Relaxed point defects in MgSiAs2 (I-42d)

Each is one defect in a periodic cell, named by the atoms that it adds and removes. Nearby atoms may have rearranged, and its site needn't be the most stable one. Unless it was free, the lattice is the bulk crystal's, which may come from another functional.

As in place of one Si atom (As25Mg12Si11, charge -1), loosely relaxed in r2SCAN:
48
Lattice="-8.8759 2.9586 -5.3446 -2.9586 8.8759 5.3446 2.9586 8.8759 -5.3446" pbc="T T T"
Mg -6.003 8.925 -7.888
As -7.558 13.276 -6.779
As -4.435 10.647 -6.706
As -7.448 7.147 -6.64
As -5.248 12.853 -6.084
Si -5.924 5.865 -5.372
Si -0.014 11.829 -5.356
Si -5.927 17.731 -5.36
Mg -2.967 14.753 -5.282
Mg -8.788 8.934 -5.211
Mg -3.093 8.937 -5.203
Mg -8.918 14.862 -5.217
As -7.171 4.372 -4.066
As -6.945 10.333 -4.143
As -4.688 7.3 -3.964
As 1.264 7.412 -3.987
As -1.285 10.378 -3.981
As -7.212 16.361 -3.92
As -4.607 13.355 -3.778
Si -5.853 2.893 -2.764
Mg -8.873 5.941 -2.796
Mg -8.721 11.671 -2.83
Mg -2.944 5.861 -2.656
Si -6.037 8.805 -2.712
Si -0.048 8.856 -2.669
Si -0.009 14.774 -2.675
Mg -2.995 17.725 -2.664
Mg -2.946 11.778 -2.562
Si -5.935 14.874 -2.617
As -4.442 10.018 -1.376
As -10.327 10.126 -1.381
As -7.415 13.513 -1.396
As -1.506 1.667 -1.335
As -4.453 4.189 -1.343
As -7.433 7.531 -1.288
As -1.465 7.553 -1.308
As -1.499 13.556 -1.29
As -4.497 16.133 -1.216
Mg -5.868 11.814 -0.136
Si -2.966 8.832 0.006
Si -2.986 14.816 0.038
As -7.532 10.333 1.24
As -1.72 4.473 1.279
As -4.228 13.262 1.315
As -4.242 7.38 1.365
As -1.68 10.288 1.369
Si -2.961 11.783 2.67
Mg -2.952 8.837 5.294

As in place of one Si atom (As25Mg12Si11, charge -3), relaxed in r2SCAN:
48
Lattice="-8.8759 2.9586 -5.3446 -2.9586 8.8759 5.3446 2.9586 8.8759 -5.3446" pbc="T T T"
Mg -6.056 8.829 -8.174
Mg -6.097 14.618 -7.731
As -4.103 10.032 -7.1
As -7.468 7.208 -6.674
As -7.429 12.899 -6.313
Si -6.042 5.874 -5.309
Mg -8.885 8.888 -5.273
Si -0.022 11.82 -5.288
Mg -3.11 14.714 -5.109
Mg -3.093 8.993 -4.955
As -4.85 11.062 -5.029
As -6.924 10.181 -4.106
As -7.232 16.364 -4.14
As 1.212 7.519 -3.961
As -7.289 4.403 -3.923
As -4.701 7.215 -3.916
As -1.258 10.435 -3.883
As -4.95 13.54 -3.778
Mg -8.389 12.172 -3.302
Si -5.873 2.859 -2.763
Mg -3.162 11.938 -2.828
Mg -3 5.813 -2.567
Si -5.939 8.71 -2.601
Si 0.011 9.019 -2.503
Si -5.907 15.162 -2.531
As -10.178 10.311 -1.591
As -4.429 10.079 -1.378
As -1.554 13.624 -1.352
As -7.442 13.721 -1.393
As -1.51 1.686 -1.334
As -7.447 7.513 -1.257
As -1.511 7.595 -1.308
As -4.55 4.175 -1.226
As -4.498 16.382 -1.069
Mg -5.857 11.98 -0.284
Mg -0.028 11.876 -0.206
Si -8.897 8.962 -0.104
Mg -11.787 11.781 -0.07
Si -2.984 8.886 0.013
Si -2.989 14.928 0.001
As -7.492 10.459 1.109
As -1.727 10.441 1.277
As -4.247 13.356 1.301
As -1.691 4.417 1.418
As -4.24 7.405 1.359
Mg -5.998 8.938 2.641
Si -2.94 5.976 2.709
Si -3.01 11.848 2.658

As in place of one Si atom (As25Mg12Si11, charge -2, atomic moments summing to 0.4 μB), loosely relaxed in r2SCAN:
48
Lattice="-8.8759 2.9586 -5.3446 -2.9586 8.8759 5.3446 2.9586 8.8759 -5.3446" pbc="T T T"
Mg -5.938 14.723 -8.007
Mg -5.963 8.95 -7.906
As -7.439 7.159 -6.673
As -4.36 10.624 -6.736
As -7.697 13.283 -6.742
As -5.323 12.731 -5.933
Si -5.942 5.86 -5.385
Mg -2.986 14.718 -5.356
Mg -8.792 8.935 -5.232
Mg -3.113 8.919 -5.249
Mg -8.927 14.878 -5.186
As -6.935 10.342 -4.165
As -1.352 10.392 -4.064
As -7.175 4.382 -4.037
As -4.701 7.299 -3.985
As 1.245 7.45 -3.949
As -7.176 16.36 -3.933
As -4.469 13.419 -3.698
Mg -8.711 11.695 -2.866
Si -5.825 2.891 -2.772
Mg -2.938 5.875 -2.694
Si -6.043 8.807 -2.729
Si -0.12 8.928 -2.685
Mg -2.997 17.72 -2.69
Si -5.883 14.88 -2.616
Mg -2.881 11.787 -2.516
As -4.413 4.202 -1.379
As -4.431 10.018 -1.401
As -10.315 10.147 -1.395
As -7.413 13.537 -1.424
As -1.508 1.663 -1.338
As -7.433 7.537 -1.303
As -1.489 7.556 -1.329
As -1.456 13.583 -1.247
As -4.485 16.152 -1.195
Mg -5.849 11.839 -0.196
Si -2.971 2.961 -0.017
Si -2.985 8.816 -0.002
Si -8.866 8.87 -0.029
Si -2.965 14.847 0.042
As -7.499 10.359 1.195
As -1.678 4.438 1.304
As -4.253 7.344 1.34
As -4.219 13.272 1.292
As -1.706 10.291 1.361
Si -2.947 5.892 2.661
Si -2.975 11.786 2.664
Mg -2.949 8.839 5.315

As in place of one Si atom (As49Mg24Si23, atomic moments summing to 0.5 μB), relaxed in r2SCAN:
96
Lattice="-5.9172 5.9172 -10.6891 -8.8759 -8.8759 -5.3446 -8.8759 8.8759 5.3446" pbc="T T T"
As -13.08 -1.498 -14.717
Mg -14.77 0.013 -13.418
As -13.231 -4.319 -12.139
As -19.235 1.682 -12.044
As -13.319 1.687 -12.035
Mg -11.822 0.014 -10.708
Si -14.801 2.941 -10.691
Si -20.705 2.955 -10.714
Si -8.882 2.959 -10.7
Mg -11.856 5.871 -10.69
As -16.06 1.464 -9.352
As -10.142 1.485 -9.359
As -19.406 4.429 -9.409
As -7.634 4.448 -9.368
As -10.181 7.387 -9.395
As -10.146 -4.432 -9.346
As -13.447 -1.397 -9.252
As -13.541 4.407 -9.34
As -16.067 7.385 -9.338
Mg -5.935 2.936 -8.082
Si -20.67 5.893 -8.06
Mg -11.82 -2.975 -7.969
Si -14.779 0.039 -7.976
Si -8.88 0.005 -8.019
Mg -17.75 2.953 -8.023
Mg -11.83 2.954 -8.004
Si -14.797 5.9 -8.012
Si -8.914 5.93 -8.049
Mg -17.762 8.869 -8.013
Mg -11.845 8.868 -8.03
As -7.474 7.268 -6.791
As -10.359 -7.183 -6.677
As -16.256 -1.252 -6.662
As -10.348 -1.25 -6.664
As -7.392 1.269 -6.698
As -16.277 4.642 -6.671
As -10.348 4.653 -6.681
As -19.242 7.169 -6.687
As -13.313 7.171 -6.69
As -16.275 10.565 -6.681
As -13.313 1.302 -6.632
Si -5.92 0.004 -5.351
Mg -8.896 2.93 -5.357
Mg -14.797 8.858 -5.358
Mg -8.873 -2.956 -5.35
Si -11.842 0.003 -5.331
Mg -14.803 2.974 -5.306
Si -17.759 5.916 -5.347
Si -11.833 5.914 -5.348
As -5.921 5.912 -5.342
Mg -8.902 8.881 -5.334
As -10.583 -4.438 -4.036
As -13.103 -1.488 -4.008
As -7.182 -1.479 -4.018
As -16.503 1.478 -3.997
As -10.575 1.472 -3.999
As -4.671 1.485 -4.004
As -13.095 4.451 -3.997
As -16.495 7.394 -4.008
As -10.571 7.384 -3.997
As -13.087 10.338 -4.041
As -7.292 4.354 -3.903
Si -11.832 -2.967 -2.679
Si -5.926 -2.963 -2.678
Mg -14.8 -0.006 -2.676
Mg -8.877 -0.009 -2.681
Mg -2.968 0.005 -2.674
Si -17.76 2.963 -2.666
Si -11.835 2.962 -2.672
Mg -14.797 5.922 -2.669
Si -11.835 8.875 -2.674
Si -5.953 2.921 -2.636
Mg -8.9 5.934 -2.607
As -10.343 -1.71 -1.355
As -4.442 -1.704 -1.353
As -13.314 1.69 -1.352
As -7.416 1.651 -1.298
As -16.273 4.222 -1.338
As -10.373 4.21 -1.311
As -4.46 4.206 -1.341
As -13.314 7.613 -1.335
As -10.352 10.137 -1.34
Mg -11.809 0.002 -0.039
Mg -0.004 -0.003 -0.003
Si -8.888 2.943 0.013
Si -14.789 2.952 -0.013
Si -2.977 2.951 -0.01
Mg -11.849 5.916 0.012
Mg -5.92 5.907 0.004
Si -8.878 8.876 0.003
Mg -11.82 11.815 0.014
As -13.538 4.43 1.337
As -7.626 4.433 1.334
As -10.149 7.399 1.335
Si -8.885 5.915 2.67
As -7.406 7.178 4.002

As in place of one Si atom (As25Mg12Si11, charge +1), relaxed in HSE06:
48
Lattice="-8.8759 2.9586 -5.3446 -2.9586 8.8759 5.3446 2.9586 8.8759 -5.3446" pbc="T T T"
Mg -5.959 8.854 -8.093
As -4.415 10.524 -6.758
As -7.41 13.149 -6.762
As -7.387 7.204 -6.679
Si -5.904 5.947 -5.357
As -5.915 11.84 -5.359
Mg -2.931 8.868 -5.333
As 1.261 7.409 -4.061
As -7.152 4.441 -4.044
As -4.648 7.416 -4.005
As -1.232 10.36 -4.015
As -4.611 13.353 -3.952
As -7.166 16.271 -4.031
As -7.213 10.345 -3.929
Si -5.897 2.988 -2.694
Mg -8.822 5.947 -2.74
Mg -2.951 5.924 -2.678
Si -0.004 8.841 -2.705
Mg -2.932 11.795 -2.652
Si -5.935 14.82 -2.654
Si -5.877 8.876 -2.641
Mg -8.9 11.899 -2.625
As -1.475 1.706 -1.36
As -7.398 7.627 -1.35
As -1.483 13.537 -1.364
As -4.415 16.076 -1.363
As -4.437 4.235 -1.333
As -1.467 7.611 -1.338
As -10.351 10.142 -1.348
As -4.429 10.156 -1.299
As -7.379 13.546 -1.312
Si -2.948 2.962 -0.027
Mg -0.009 5.908 -0.005
Mg -5.893 5.955 -0.023
Si -8.877 8.888 -0.019
Si -2.931 8.885 -0.004
Mg -5.909 11.852 0.035
Mg -0.019 11.856 -0.004
Si -2.96 14.793 -0.033
As -1.706 4.432 1.332
As -4.188 7.404 1.325
As -7.626 10.353 1.338
As -1.693 10.377 1.337
As -4.199 13.332 1.337
Mg -5.892 8.887 2.639
Si -2.952 5.918 2.66
Si -2.949 11.855 2.672
Mg -2.953 8.896 5.312

As in place of one Si atom (As25Mg12Si11, atomic moments summing to 0.5 μB), relaxed in HSE06:
48
Lattice="-8.8759 2.9586 -5.3446 -2.9586 8.8759 5.3446 2.9586 8.8759 -5.3446" pbc="T T T"
Mg -5.93 8.869 -8.097
As -4.361 10.503 -6.817
As -7.465 13.203 -6.78
As -7.381 7.207 -6.687
Si -5.901 5.942 -5.361
Mg -2.967 8.888 -5.351
As -5.922 11.836 -5.365
Mg -8.872 8.882 -5.344
As -7.139 4.433 -4.042
As -4.658 7.418 -4.006
As 1.239 7.428 -4.018
As -1.282 10.381 -4.047
As -7.146 16.269 -4.029
As -7.248 10.299 -3.874
As -4.587 13.374 -3.92
Si -5.864 2.946 -2.734
Mg -8.851 5.933 -2.749
Mg -2.947 5.933 -2.688
Si -0.035 8.904 -2.705
Si -5.896 14.835 -2.655
Si 0.007 14.787 -2.667
Si -5.916 8.848 -2.627
Mg -2.937 11.819 -2.64
Mg -8.897 11.869 -2.607
As -4.434 4.234 -1.365
As -1.476 1.704 -1.345
As -7.398 7.567 -1.328
As -1.464 7.621 -1.34
As -10.364 10.134 -1.317
As -4.415 10.124 -1.324
As -1.479 13.54 -1.326
As -7.377 13.566 -1.339
As -4.421 16.098 -1.322
Mg -0.003 0.012 0.004
Si -2.965 2.972 -0.034
Mg -5.888 5.919 0.007
Si -8.859 8.87 -0.025
Si -2.935 8.875 0.004
Mg -5.88 11.86 -0.043
Mg -0.009 11.858 0.014
Si -2.957 14.814 -0.015
As -1.713 4.45 1.309
As -4.191 7.397 1.341
As -7.566 10.36 1.263
As -1.692 10.367 1.35
As -4.201 13.327 1.329
Mg -5.903 8.889 2.644
Si -2.952 11.851 2.676

As in place of one Si atom (As25Mg12Si11, charge -1), relaxed in HSE06:
48
Lattice="-8.8759 2.9586 -5.3446 -2.9586 8.8759 5.3446 2.9586 8.8759 -5.3446" pbc="T T T"
Mg -6.004 8.925 -7.893
As -7.554 13.265 -6.782
As -4.434 10.652 -6.708
As -7.448 7.146 -6.64
As -5.248 12.847 -6.088
Si -5.923 5.873 -5.373
Si -0.014 11.829 -5.356
Si -5.923 17.728 -5.358
Mg -2.967 14.753 -5.271
Mg -8.779 8.937 -5.202
Mg -3.088 8.93 -5.206
Mg -8.918 14.858 -5.22
As -6.935 10.356 -4.152
As -7.16 4.381 -4.06
As -4.706 7.315 -3.959
As 1.258 7.412 -3.993
As -1.276 10.372 -3.981
As -7.206 16.356 -3.919
As -4.616 13.338 -3.786
Si -5.853 2.898 -2.76
Mg -8.869 5.944 -2.791
Mg -8.72 11.664 -2.823
Mg -2.952 5.87 -2.661
Si -6.061 8.818 -2.716
Si -0.05 8.847 -2.666
Si -0.006 14.775 -2.67
Mg -2.99 17.724 -2.671
Mg -2.95 11.766 -2.562
Si -5.933 14.865 -2.62
As -4.457 10.008 -1.381
As -10.33 10.122 -1.37
As -7.417 13.516 -1.396
As -1.503 1.674 -1.338
As -4.455 4.191 -1.34
As -7.428 7.527 -1.28
As -1.467 7.553 -1.302
As -1.501 13.554 -1.295
As -4.495 16.125 -1.225
Mg -5.869 11.815 -0.136
Si -2.966 8.838 -0.001
Si -2.987 14.812 0.033
As -7.54 10.336 1.241
As -1.725 4.476 1.277
As -4.223 13.265 1.319
As -4.226 7.382 1.362
As -1.682 10.283 1.372
Si -2.957 11.785 2.668
Mg -2.949 8.844 5.301

As in place of one Si atom (As25Mg12Si11, charge -2, atomic moments summing to 0.4 μB), relaxed in HSE06:
48
Lattice="-8.8759 2.9586 -5.3446 -2.9586 8.8759 5.3446 2.9586 8.8759 -5.3446" pbc="T T T"
Mg -5.931 14.716 -8.003
Mg -5.969 8.956 -7.919
As -7.692 13.262 -6.755
As -7.435 7.164 -6.673
As -4.37 10.641 -6.743
As -5.317 12.734 -5.93
Si -5.937 5.872 -5.388
Mg -8.866 20.679 -5.359
Mg -3.121 8.921 -5.261
Mg -2.984 14.718 -5.345
Mg -8.784 8.938 -5.221
Mg -8.918 14.866 -5.196
As -6.928 10.368 -4.178
As -1.355 10.39 -4.076
As -7.156 4.392 -4.037
As -4.726 7.323 -3.979
As 1.222 7.455 -3.957
As -7.165 16.349 -3.927
As -4.463 13.398 -3.698
Mg -8.709 11.685 -2.855
Si -5.823 2.897 -2.77
Mg -2.948 5.888 -2.707
Si -6.076 8.827 -2.733
Si -0.139 8.924 -2.687
Si 0.02 14.768 -2.675
Mg -2.988 17.717 -2.693
Si -5.875 14.865 -2.614
Mg -2.883 11.77 -2.503
As -4.413 4.208 -1.382
As -4.449 10.001 -1.402
As -10.318 10.147 -1.378
As -7.415 13.538 -1.42
As -1.501 1.666 -1.341
As -7.426 7.532 -1.295
As -1.493 7.553 -1.323
As -1.454 13.58 -1.248
As -4.485 16.147 -1.199
Mg -5.85 11.836 -0.193
Si -2.97 2.963 -0.022
Si -2.98 8.822 -0.005
Si -8.866 8.864 -0.026
Si -2.968 14.84 0.035
As -7.506 10.358 1.197
As -1.684 4.44 1.301
As -4.233 7.345 1.34
As -4.214 13.273 1.296
As -1.704 10.286 1.367
Si -2.966 11.791 2.664

As in place of one Si atom (As25Mg12Si11, charge -3), relaxed in HSE06:
48
Lattice="-8.8759 2.9586 -5.3446 -2.9586 8.8759 5.3446 2.9586 8.8759 -5.3446" pbc="T T T"
Mg -6.062 8.817 -8.187
Mg -6.097 14.614 -7.731
As -4.104 10.022 -7.105
As -7.469 7.199 -6.664
As -7.413 12.883 -6.31
Si -6.039 5.872 -5.307
Mg -8.888 8.901 -5.281
Si -0.03 11.827 -5.288
Mg -3.127 14.701 -5.1
As -4.844 11.067 -5.043
Mg -3.094 8.993 -4.949
As -6.907 10.184 -4.124
As -7.221 16.35 -4.138
As 1.208 7.533 -3.955
As -7.287 4.399 -3.927
As -4.711 7.224 -3.92
As -1.263 10.446 -3.874
As -4.997 13.53 -3.789
Mg -8.376 12.17 -3.302
Si -5.874 2.862 -2.763
Mg -3.172 11.956 -2.82
Mg -3.004 5.82 -2.573
Si -5.942 8.717 -2.6
Si 0.007 9.028 -2.502
Si -5.904 15.171 -2.519
As -10.172 10.281 -1.588
As -4.421 10.071 -1.381
As -7.437 13.724 -1.393
As -1.511 1.703 -1.331
As -7.447 7.513 -1.252
As -1.516 7.608 -1.319
As -1.546 13.646 -1.345
As -4.554 4.175 -1.232
As -4.495 16.376 -1.053
Mg -5.853 11.973 -0.292
Mg -0.017 11.871 -0.213
Si -8.888 8.961 -0.086
Mg -11.784 11.774 -0.079
Si -2.978 8.883 0.021
Si -2.989 14.927 0.021
As -7.49 10.467 1.115
As -1.721 10.441 1.279
As -4.25 13.349 1.304
As -1.686 4.414 1.408
As -4.252 7.403 1.35
Mg -6.002 8.938 2.648
Si -2.938 5.975 2.687
Si -3.005 11.85 2.656
